Relaxed structures: I4/mcm Ba3SiO5(001) on R-3c Ga2O3(01-12)

1 cell of Ba3SiO5(001) on 2 of Ga2O3(01-12), with [010] along [20-2-1]; the film is strained by +3.7% and −2.8% in the plane and +0.0% along its normal. The learned potential PET-MAD placed the film on the substrate, for up to three pairs of terminations. DFT then relaxed up to 6 Å on each side of the interface, with the rest of the substrate held and the rest of the film rigid, and the same atoms of each slab alone.

The interface (24 Ba, 40 Ga, 100 O and 8 Si atoms), relaxed in r2SCAN+rVV10:
172
Lattice="4.9855 5.3197 0 -4.9855 5.3197 0 0 0 56" pbc="T T F"
O 0.734 3.525 7.395
O -3.223 6.185 7.394
O 1.763 6.185 7.394
O 0.734 8.844 7.395
Ga 2.32 2.64 7.82
Ga -4.808 5.299 7.819
Ga 0.178 5.299 7.819
Ga 2.32 7.96 7.82
O -0.957 1.434 8.383
O -1.532 4.095 8.383
O 3.454 4.095 8.383
O -0.957 6.754 8.383
Ga -0.043 2.933 9.195
Ga -2.447 5.594 9.195
Ga 2.539 5.594 9.195
Ga -0.043 8.253 9.195
O 1.713 2.186 9.627
O -4.201 4.846 9.626
O 0.785 4.846 9.626
O 1.713 7.506 9.627
O -0.766 3.087 10.979
O -1.725 5.749 10.98
O 3.261 5.749 10.98
O -0.766 8.406 10.979
Ga 0.003 4.985 11.35
Ga 0.003 10.305 11.35
Ga -2.495 7.646 11.351
Ga 2.491 7.646 11.351
O 0.98 1.133 12.108
O -3.473 3.793 12.108
O 1.513 3.793 12.108
O 0.98 6.453 12.108
Ga 0 2.605 12.873
Ga -2.493 5.265 12.873
Ga 2.493 5.265 12.873
Ga 0 7.925 12.873
O -0.756 4.502 13.21
O -1.736 7.162 13.21
O 3.249 7.162 13.21
O -0.756 9.822 13.21
O 0.756 2.76 14.637
O -3.249 5.42 14.637
O 1.736 5.42 14.637
O 0.756 8.08 14.637
Ga 0 4.657 14.975
Ga -2.493 7.317 14.975
Ga 2.493 7.317 14.975
Ga 0 9.977 14.975
O -1.513 3.469 15.739
O -0.98 6.129 15.739
O 4.005 6.129 15.739
O -1.513 8.789 15.739
Ga 0 2.281 16.503
Ga -2.493 4.941 16.503
Ga 2.493 4.941 16.503
Ga 0 7.601 16.503
O 0.756 4.178 16.841
O -3.249 6.838 16.841
O 1.736 6.838 16.841
O 0.756 9.498 16.841
O -0.756 2.437 18.268
O -1.736 5.097 18.268
O 3.249 5.097 18.268
O -0.756 7.757 18.268
Ga 0 4.333 18.606
Ga -2.493 6.993 18.606
Ga 2.493 6.993 18.606
Ga 0 9.653 18.606
O 1.515 3.143 19.348
O -4.006 5.808 19.338
O 0.981 5.805 19.345
O 1.509 8.461 19.34
Ga 0.006 1.947 20.11
Ga -2.498 4.608 20.11
Ga 2.5 4.604 20.112
Ga -0.013 7.27 20.106
O -0.77 3.841 20.482
O -1.726 6.505 20.499
O 3.262 6.503 20.495
O -0.749 9.177 20.506
O 0.758 2.084 21.845
O -3.218 4.738 21.84
O 1.674 4.751 21.817
O 0.812 7.412 21.816
Ga -0.084 3.998 22.258
Ga -2.51 6.548 22.3
Ga 2.544 6.693 22.265
Ga 0.075 9.364 22.269
O -1.532 8.082 23.048
O -1.492 2.796 23.116
O 3.981 5.447 23.085
O -0.973 5.463 23.134
Ga 2.379 4.277 23.522
Ga 0.125 6.969 23.542
Ga 0.115 1.673 23.648
O 0.797 3.441 24.091
Ga -2.514 4.289 24.103
O -3.337 6.071 24.066
O 1.688 6.054 24.097
O 0.719 8.725 24.06
O -2.01 4.107 25.832
Ba 0.296 4.768 26.39
Ba 0.715 8.945 26.723
O -0.775 6.772 28.043
O 1.815 6.758 28.123
O 0.582 3.132 28.325
O -4.525 5.633 28.294
Si 0.522 1.713 29.142
Si 0.493 6.88 29.067
Ba 2.974 4.464 29.245
Ba -1.941 4.447 29.258
O 0.488 8.3 29.923
O -0.771 1.756 30.186
O 0.457 5.676 30.198
O -3.168 6.963 30.18
Ba 0.505 3.619 31.931
O -2.005 4.369 31.91
O 3.004 4.388 31.856
Ba -4.482 5.128 31.903
Ba -1.28 7.052 31.921
Ba 2.287 7.056 31.908
O -0.802 1.68 33.721
O -3.184 7.074 33.717
O 0.532 5.713 33.782
O 0.472 8.364 33.787
Si 0.501 1.718 34.711
Ba -1.992 4.376 34.741
Ba 2.993 4.377 34.729
Si 0.5 7.037 34.762
O 0.471 3.044 35.687
O -4.45 5.713 35.69
O -0.802 7.001 35.753
O 1.801 7.068 35.755
Ba -1.298 1.722 37.548
O -1.991 4.374 37.547
O 2.994 4.377 37.55
Ba 0.498 5.1 37.546
Ba -2.688 7.034 37.548
Ba 0.507 8.975 37.545
O -0.802 7 39.342
O 1.801 7.074 39.339
O 0.472 3.044 39.408
O -4.454 5.713 39.404
Si 0.501 7.038 40.332
Si 0.5 1.717 40.384
Ba -1.992 4.377 40.351
Ba 2.993 4.376 40.363
O 0.535 5.713 41.311
O 0.471 8.364 41.309
O -0.802 1.682 41.374
O -3.184 7.068 41.376
Ba 0.507 3.656 43.167
O -1.991 4.377 43.172
O 2.994 4.374 43.169
Ba -4.487 5.1 43.168
Ba -1.298 7.042 43.169
Ba 2.297 7.034 43.169
O -0.78 1.558 44.935
O 0.602 5.719 45.02
O -3.191 7.208 44.952
O 0.397 8.339 45.02
Si 0.502 1.715 45.948
Ba 2.996 4.379 45.85
Ba -1.991 4.374 45.971
Si 0.503 7.03 46.043
O -4.298 5.737 46.931
O -0.849 6.851 46.949
O 1.865 7.203 46.934
O 0.304 2.994 46.953
O 2.98 4.378 48.576
Ba 3.541 6.58 48.594
Ba -2.531 7.491 48.598

The strained slab of I4/mcm Ba3SiO5(001) alone (24 Ba, 40 O and 8 Si atoms), relaxed in r2SCAN+rVV10:
72
Lattice="4.9855 5.3197 0 -4.9855 5.3197 0 0 0 35.84" pbc="T T F"
O -2.11 4.206 6.939
Ba 0.14 4.767 6.854
Ba 0.678 9.087 7.179
O 1.765 6.298 8.391
O -0.746 6.867 8.43
O 0.642 3.103 8.628
O -4.622 5.646 8.789
Si 0.577 6.791 9.394
Si 0.483 1.763 9.555
Ba 2.95 4.269 9.627
Ba -1.96 4.525 9.661
O 0.8 8.257 10.115
O -0.793 1.942 10.587
O 0.413 5.697 10.62
O -3.198 7.021 10.589
O 3.034 4.371 12.241
Ba -4.486 5.169 12.313
Ba 2.287 7.082 12.294
Ba 0.486 3.662 12.374
O -2.037 4.416 12.434
Ba -1.288 7.048 12.358
O -0.809 1.695 14.134
O -3.19 7.089 14.13
O 0.525 5.728 14.195
O 0.466 8.379 14.2
Si 0.494 1.733 15.123
Ba 2.987 4.392 15.142
Ba -1.999 4.391 15.154
Si 0.494 7.052 15.175
O 0.464 3.059 16.1
O -4.457 5.728 16.103
O -0.808 7.016 16.166
O 1.795 7.084 16.168
Ba -1.304 1.737 17.961
O -1.997 4.389 17.96
O 2.988 4.392 17.963
Ba 0.492 5.115 17.959
Ba -2.695 7.049 17.961
Ba 0.5 8.99 17.958
O 0.466 3.059 19.822
O -4.46 5.728 19.817
O -0.809 7.015 19.756
O 1.795 7.089 19.752
Si 0.494 7.053 20.745
Si 0.494 1.732 20.797
Ba -1.999 4.392 20.764
Ba 2.987 4.391 20.776
O 0.529 5.728 21.724
O 0.464 8.379 21.722
O -0.808 1.697 21.788
O -3.191 7.083 21.789
Ba 0.5 3.671 23.58
O -1.998 4.392 23.584
O 2.988 4.389 23.582
Ba -4.494 5.115 23.581
Ba 2.291 7.049 23.582
Ba -1.304 7.057 23.582
O -0.787 1.573 25.348
O 0.596 5.734 25.433
O -3.198 7.224 25.365
O 0.391 8.355 25.433
Ba 2.99 4.394 26.264
Si 0.495 1.73 26.361
Ba -1.998 4.389 26.384
Si 0.496 7.045 26.456
O -4.304 5.752 27.344
O 1.858 7.218 27.346
O 0.297 3.009 27.366
O -0.856 6.866 27.362
O 2.973 4.393 28.989
Ba 3.535 6.595 29.007
Ba -2.537 7.506 29.011
